Relaxed structures from a DFT study of CH3CH2I adsorbed on Ru(0001) precovered with 5.9 CH3 per nm²

They can include metastable forms and reference structures, such as a clean host or a free molecule. Learned potentials proposed many of the starting structures, and made any amorphous part.

A slab (C8H23IRu64), relaxed in rev-vdW-DF2 with the first 32 atoms held:
96
Lattice="10.8425 0 0 -5.4212 9.3898 0 0 0 25" pbc="T T F"
Ru 0 1.565 6
Ru 2.711 1.565 6
Ru 5.421 1.565 6
Ru 8.132 1.565 6
Ru -1.355 3.912 6
Ru 1.355 3.912 6
Ru 4.066 3.912 6
Ru 6.777 3.912 6
Ru -2.711 6.26 6
Ru 0 6.26 6
Ru 2.711 6.26 6
Ru 5.421 6.26 6
Ru -4.066 8.607 6
Ru -1.355 8.607 6
Ru 1.355 8.607 6
Ru 4.066 8.607 6
Ru 1.355 0.783 8.138
Ru 4.066 0.783 8.138
Ru 6.777 0.783 8.138
Ru 9.487 0.783 8.138
Ru 0 3.13 8.138
Ru 2.711 3.13 8.138
Ru 5.421 3.13 8.138
Ru 8.132 3.13 8.138
Ru -1.355 5.477 8.138
Ru 1.355 5.477 8.138
Ru 4.066 5.477 8.138
Ru 6.777 5.477 8.138
Ru -2.711 7.825 8.138
Ru 0 7.825 8.138
Ru 2.711 7.825 8.138
Ru 5.421 7.825 8.138
Ru 5.43 1.557 10.245
Ru 1.364 3.904 10.244
Ru -2.701 6.255 10.242
Ru 0.004 1.561 10.261
Ru 2.712 1.558 10.274
Ru 8.132 1.572 10.274
Ru -1.36 3.904 10.267
Ru 4.067 3.916 10.271
Ru 6.782 3.911 10.267
Ru 0.002 6.264 10.27
Ru 2.719 6.26 10.258
Ru 5.418 6.255 10.278
Ru -4.061 8.611 10.259
Ru -1.349 8.605 10.262
Ru 1.355 8.604 10.268
Ru 4.07 8.594 10.275
Ru 1.388 0.775 12.308
Ru 4.081 0.794 12.337
Ru 6.753 0.792 12.338
Ru 9.487 0.779 12.324
Ru 0.03 3.14 12.324
Ru 2.683 3.136 12.338
Ru 5.419 3.095 12.322
Ru 1.359 5.44 12.322
Ru -1.381 5.492 12.33
Ru 6.812 5.498 12.325
Ru -2.712 7.811 12.331
Ru 2.698 7.812 12.316
Ru 5.421 7.822 12.349
Ru 8.152 3.126 12.388
Ru 4.092 5.459 12.386
Ru 0.038 7.803 12.375
C 5.39 1.562 14.042
C -2.713 6.311 14.041
C 1.33 3.9 14.057
H 4.487 1.05 14.468
H 6.276 1.02 14.461
H 5.412 2.585 14.489
C 8.238 3.094 14.548
H 0.439 3.38 14.49
H 2.227 3.373 14.473
H 1.349 4.927 14.494
C 4.227 5.334 14.543
H -1.814 5.795 14.462
H 7.241 5.813 14.497
H -2.69 7.355 14.452
C 0.289 7.689 14.518
H 1.864 0.855 14.69
I 4.4 8.876 14.668
H 8.207 2.064 14.928
H -1.691 3.575 14.929
H 4.18 4.298 14.909
H 5.151 5.791 14.926
H 0.148 6.669 14.906
H 1.276 8.043 14.856
H 7.372 3.641 14.951
H 3.374 5.889 14.965
H -0.481 8.335 14.971
C 1.746 0.661 15.786
H -3.198 9.083 15.997
C 0.313 0.691 16.201
H -0.173 1.671 16.15
H 2.327 1.453 16.292
H 0.07 0.162 17.128

A slab (C8H23IRu64), relaxed in rev-vdW-DF2 with the first 32 atoms held:
96
Lattice="10.8425 0 0 -5.4212 9.3898 0 0 0 25" pbc="T T F"
Ru 0 1.565 6
Ru 2.711 1.565 6
Ru 5.421 1.565 6
Ru 8.132 1.565 6
Ru -1.355 3.912 6
Ru 1.355 3.912 6
Ru 4.066 3.912 6
Ru 6.777 3.912 6
Ru -2.711 6.26 6
Ru 0 6.26 6
Ru 2.711 6.26 6
Ru 5.421 6.26 6
Ru -4.066 8.607 6
Ru -1.355 8.607 6
Ru 1.355 8.607 6
Ru 4.066 8.607 6
Ru 1.355 0.783 8.138
Ru 4.066 0.783 8.138
Ru 6.777 0.783 8.138
Ru 9.487 0.783 8.138
Ru 0 3.13 8.138
Ru 2.711 3.13 8.138
Ru 5.421 3.13 8.138
Ru 8.132 3.13 8.138
Ru -1.355 5.477 8.138
Ru 1.355 5.477 8.138
Ru 4.066 5.477 8.138
Ru 6.777 5.477 8.138
Ru -2.711 7.825 8.138
Ru 0 7.825 8.138
Ru 2.711 7.825 8.138
Ru 5.421 7.825 8.138
Ru 0.009 1.551 10.269
Ru 2.715 1.559 10.256
Ru 5.43 1.567 10.282
Ru 8.131 1.555 10.279
Ru -1.351 3.911 10.252
Ru 1.371 3.923 10.263
Ru 4.073 3.905 10.267
Ru 6.776 3.913 10.262
Ru -2.721 6.251 10.259
Ru 0.025 6.252 10.268
Ru 2.701 6.26 10.27
Ru 5.446 6.255 10.267
Ru -4.068 8.608 10.25
Ru -1.344 8.613 10.261
Ru 1.363 8.61 10.262
Ru 4.068 8.605 10.266
Ru 1.38 0.777 12.339
Ru 9.513 0.823 12.333
Ru -0.028 3.117 12.305
Ru 2.715 3.09 12.339
Ru 5.425 3.134 12.314
Ru 8.161 3.115 12.327
Ru -1.353 5.526 12.311
Ru 4.073 5.511 12.317
Ru -2.68 7.806 12.316
Ru -0.03 7.798 12.323
Ru 2.746 7.807 12.341
Ru 5.393 7.817 12.332
Ru 4.039 0.818 12.351
Ru 6.758 0.796 12.377
Ru 1.357 5.439 12.394
Ru 6.78 5.436 12.384
C -1.285 2.361 14.05
C -1.389 7.046 14.027
C 4.083 7.072 14.031
C 2.622 1.513 14.071
H 1.701 0.975 14.442
H -1.419 6.004 14.439
H 4.108 6.025 14.433
H -2.304 7.563 14.432
H 3.488 0.986 14.537
H 9.558 1.327 14.483
H 2.584 2.535 14.519
H -0.398 2.881 14.489
H 8.652 2.874 14.463
C 1.363 5.294 14.544
C 6.768 5.297 14.53
H -0.515 7.538 14.509
H 3.2 7.564 14.508
H 4.986 7.594 14.452
H 2.245 4.746 14.912
H 5.896 4.733 14.888
H 0.463 4.795 14.934
H 7.678 4.81 14.915
H 1.395 6.311 14.966
H 6.721 6.312 14.955
I 6.653 0.346 15.054
H 4.696 2.957 15.393
H 7.151 2.846 16.009
C 6.421 2.129 16.399
C 5.009 2.651 16.404
H 4.293 1.907 16.782
H 4.948 3.544 17.051
H 6.757 1.726 17.362

A slab (C8H23IRu64), relaxed in rev-vdW-DF2 with the first 32 atoms held:
96
Lattice="10.8425 0 0 -5.4212 9.3898 0 0 0 25" pbc="T T F"
Ru 0 1.565 6
Ru 2.711 1.565 6
Ru 5.421 1.565 6
Ru 8.132 1.565 6
Ru -1.355 3.912 6
Ru 1.355 3.912 6
Ru 4.066 3.912 6
Ru 6.777 3.912 6
Ru -2.711 6.26 6
Ru 0 6.26 6
Ru 2.711 6.26 6
Ru 5.421 6.26 6
Ru -4.066 8.607 6
Ru -1.355 8.607 6
Ru 1.355 8.607 6
Ru 4.066 8.607 6
Ru 1.355 0.783 8.138
Ru 4.066 0.783 8.138
Ru 6.777 0.783 8.138
Ru 9.487 0.783 8.138
Ru 0 3.13 8.138
Ru 2.711 3.13 8.138
Ru 5.421 3.13 8.138
Ru 8.132 3.13 8.138
Ru -1.355 5.477 8.138
Ru 1.355 5.477 8.138
Ru 4.066 5.477 8.138
Ru 6.777 5.477 8.138
Ru -2.711 7.825 8.138
Ru 0 7.825 8.138
Ru 2.711 7.825 8.138
Ru 5.421 7.825 8.138
Ru 6.79 3.91 10.246
Ru 0.018 1.553 10.266
Ru 2.703 1.557 10.27
Ru 5.429 1.562 10.265
Ru 8.139 1.573 10.277
Ru -1.361 3.908 10.274
Ru 1.362 3.908 10.254
Ru 4.074 3.926 10.267
Ru 5.419 6.246 10.267
Ru -2.705 6.259 10.259
Ru 0.001 6.274 10.267
Ru 2.727 6.261 10.267
Ru -4.059 8.618 10.268
Ru -1.339 8.599 10.262
Ru 1.356 8.598 10.271
Ru 4.066 8.601 10.257
Ru 4.066 0.818 12.316
Ru 6.803 0.801 12.345
Ru 9.487 0.804 12.33
Ru 2.759 3.109 12.323
Ru 5.412 3.119 12.331
Ru 0 3.16 12.315
Ru 8.106 3.154 12.311
Ru -1.322 5.44 12.336
Ru 1.332 5.472 12.318
Ru 6.795 5.5 12.341
Ru -2.736 7.809 12.32
Ru 2.708 7.807 12.317
Ru 5.456 7.797 12.325
Ru 1.343 0.796 12.393
Ru 4.033 5.503 12.392
Ru -0.017 7.84 12.393
C 4.104 2.363 14.036
C -4.032 7.015 14.04
C -0.009 4.66 14.052
H 5.011 2.899 14.434
C 1.27 0.854 14.544
H 4.118 1.34 14.485
H 3.222 2.888 14.48
H 0.014 3.628 14.482
H -0.907 5.157 14.499
H 0.878 5.2 14.467
C 3.826 5.666 14.528
H 6.831 5.972 14.459
H -3.152 7.545 14.481
H 5.903 7.504 14.474
C -0.15 7.888 14.544
I 8.179 0.559 14.678
H 0.388 0.32 14.926
H 2.172 0.366 14.945
H 1.24 1.884 14.931
H 2.99 5.065 14.919
H 3.676 6.706 14.866
H -1.011 7.316 14.921
H -0.226 8.914 14.932
H 8.084 3.269 14.987
H 4.759 5.288 14.979
H 0.771 7.438 14.953
C 8.218 2.556 15.817
H 9.242 2.59 16.209
H 6.134 2.474 16.413
C 7.133 2.592 16.859
H 7.149 3.564 17.381
H 7.266 1.808 17.619

A slab (C8H23IRu64), relaxed in rev-vdW-DF2 with the first 32 atoms held:
96
Lattice="10.8425 0 0 -5.4212 9.3898 0 0 0 25" pbc="T T F"
Ru 0 1.565 6
Ru 2.711 1.565 6
Ru 5.421 1.565 6
Ru 8.132 1.565 6
Ru -1.355 3.912 6
Ru 1.355 3.912 6
Ru 4.066 3.912 6
Ru 6.777 3.912 6
Ru -2.711 6.26 6
Ru 0 6.26 6
Ru 2.711 6.26 6
Ru 5.421 6.26 6
Ru -4.066 8.607 6
Ru -1.355 8.607 6
Ru 1.355 8.607 6
Ru 4.066 8.607 6
Ru 1.355 0.783 8.138
Ru 4.066 0.783 8.138
Ru 6.777 0.783 8.138
Ru 9.487 0.783 8.138
Ru 0 3.13 8.138
Ru 2.711 3.13 8.138
Ru 5.421 3.13 8.138
Ru 8.132 3.13 8.138
Ru -1.355 5.477 8.138
Ru 1.355 5.477 8.138
Ru 4.066 5.477 8.138
Ru 6.777 5.477 8.138
Ru -2.711 7.825 8.138
Ru 0 7.825 8.138
Ru 2.711 7.825 8.138
Ru 5.421 7.825 8.138
Ru 0.004 1.55 10.286
Ru 2.717 1.558 10.256
Ru 5.422 1.572 10.271
Ru 8.141 1.574 10.278
Ru -1.359 3.912 10.265
Ru 1.358 3.916 10.261
Ru 4.093 3.907 10.263
Ru 6.786 3.895 10.264
Ru -0.005 6.245 10.258
Ru -2.685 6.255 10.266
Ru 2.721 6.261 10.256
Ru 5.419 6.254 10.264
Ru -4.061 8.61 10.265
Ru -1.356 8.603 10.258
Ru 1.374 8.603 10.263
Ru 4.069 8.613 10.266
Ru 4.095 0.741 12.335
Ru 1.383 0.825 12.345
Ru 6.742 0.775 12.324
Ru 0.035 3.119 12.322
Ru 2.691 3.111 12.307
Ru 8.134 3.127 12.331
Ru 1.389 5.508 12.324
Ru 4.023 5.484 12.338
Ru 6.793 5.502 12.309
Ru -2.75 7.805 12.334
Ru 2.723 7.784 12.337
Ru 5.457 7.809 12.327
Ru -0.002 7.856 12.313
Ru 9.483 0.775 12.378
Ru 5.433 3.158 12.383
Ru -1.329 5.454 12.379
C 1.442 2.391 14.048
C 6.769 7.031 14.038
C 2.676 6.257 14.084
C -0.089 9.33 14.058
H 5.853 7.534 14.449
H 4.398 0.411 14.472
H 6.184 0.479 14.526
H 1.45 1.35 14.468
H 0.552 2.895 14.494
H 2.348 2.9 14.472
C 5.442 3.321 14.532
C -1.265 5.329 14.53
H 1.772 5.753 14.51
H 3.56 5.75 14.539
H 6.784 5.995 14.462
H 2.658 7.303 14.49
H -3.198 7.564 14.491
H -0.076 8.283 14.465
H 6.433 3.035 14.924
H 5.22 4.338 14.892
H -2.092 4.698 14.897
H -0.325 4.897 14.906
I 8.995 1.123 15.015
H 4.69 2.637 14.957
H -1.372 6.337 14.963
H 4.315 8.051 15.974
H -4.306 9.277 16.018
C 4.435 9.01 16.492
C -4.987 9.332 16.88
H 0.521 0.944 17.324
H 3.719 9.086 17.319
H -4.629 8.599 17.624

A slab (C8H23IRu64), relaxed in rev-vdW-DF2 with the first 32 atoms held:
96
Lattice="10.8425 0 0 -5.4212 9.3898 0 0 0 25" pbc="T T F"
Ru 0 1.565 6
Ru 2.711 1.565 6
Ru 5.421 1.565 6
Ru 8.132 1.565 6
Ru -1.355 3.912 6
Ru 1.355 3.912 6
Ru 4.066 3.912 6
Ru 6.777 3.912 6
Ru -2.711 6.26 6
Ru 0 6.26 6
Ru 2.711 6.26 6
Ru 5.421 6.26 6
Ru -4.066 8.607 6
Ru -1.355 8.607 6
Ru 1.355 8.607 6
Ru 4.066 8.607 6
Ru 1.355 0.783 8.138
Ru 4.066 0.783 8.138
Ru 6.777 0.783 8.138
Ru 9.487 0.783 8.138
Ru 0 3.13 8.138
Ru 2.711 3.13 8.138
Ru 5.421 3.13 8.138
Ru 8.132 3.13 8.138
Ru -1.355 5.477 8.138
Ru 1.355 5.477 8.138
Ru 4.066 5.477 8.138
Ru 6.777 5.477 8.138
Ru -2.711 7.825 8.138
Ru 0 7.825 8.138
Ru 2.711 7.825 8.138
Ru 5.421 7.825 8.138
Ru 8.153 1.548 10.263
Ru -0.006 1.56 10.265
Ru 2.731 1.568 10.265
Ru 5.426 1.566 10.258
Ru -1.343 3.914 10.272
Ru 1.365 3.903 10.252
Ru 4.072 3.906 10.258
Ru 6.777 3.921 10.269
Ru -2.693 6.243 10.283
Ru -0.005 6.264 10.273
Ru 2.714 6.261 10.269
Ru 5.43 6.256 10.278
Ru -4.068 8.601 10.263
Ru -1.344 8.598 10.251
Ru 1.352 8.601 10.262
Ru 4.075 8.606 10.267
Ru 1.395 0.761 12.313
Ru 4.045 0.752 12.333
Ru 6.782 0.83 12.311
Ru 0.047 3.139 12.331
Ru 2.709 3.139 12.34
Ru 5.446 3.087 12.339
Ru 8.115 3.117 12.31
Ru 1.35 5.421 12.318
Ru 4.075 5.507 12.333
Ru 2.684 7.841 12.339
Ru 5.423 7.838 12.301
Ru -2.707 7.855 12.317
Ru 9.527 0.793 12.387
Ru -1.361 5.478 12.392
Ru 6.765 5.519 12.355
Ru 0.081 7.822 12.364
C 6.741 2.275 14.049
C 2.759 0.016 14.061
C 1.44 3.821 14.076
C 1.189 7.731 14.24
H 2.329 7.816 14.328
H 6.869 1.228 14.432
H 3.683 0.519 14.462
H 1.895 0.557 14.517
C 9.667 0.996 14.535
H 7.606 2.857 14.456
H 0.554 3.285 14.496
H 2.344 3.278 14.47
H 1.465 4.827 14.546
C -1.537 5.531 14.544
H -2.661 8.375 14.494
H 5.83 2.655 14.564
I 5.256 5.376 14.727
H 0.944 6.807 14.784
H 0.822 8.593 14.822
H -0.19 0.705 14.925
H 9.479 2.03 14.863
H -2.483 5.094 14.895
H -1.478 6.568 14.91
H 8.91 0.344 15.001
H -0.712 4.962 14.997
H 5.611 8.033 14.961
C 5.366 7.356 15.791
H 4.337 7.528 16.128
H -3.446 7.064 16.501
C 6.397 7.309 16.89
H -4.385 8.298 17.375
H 6.138 6.574 17.665
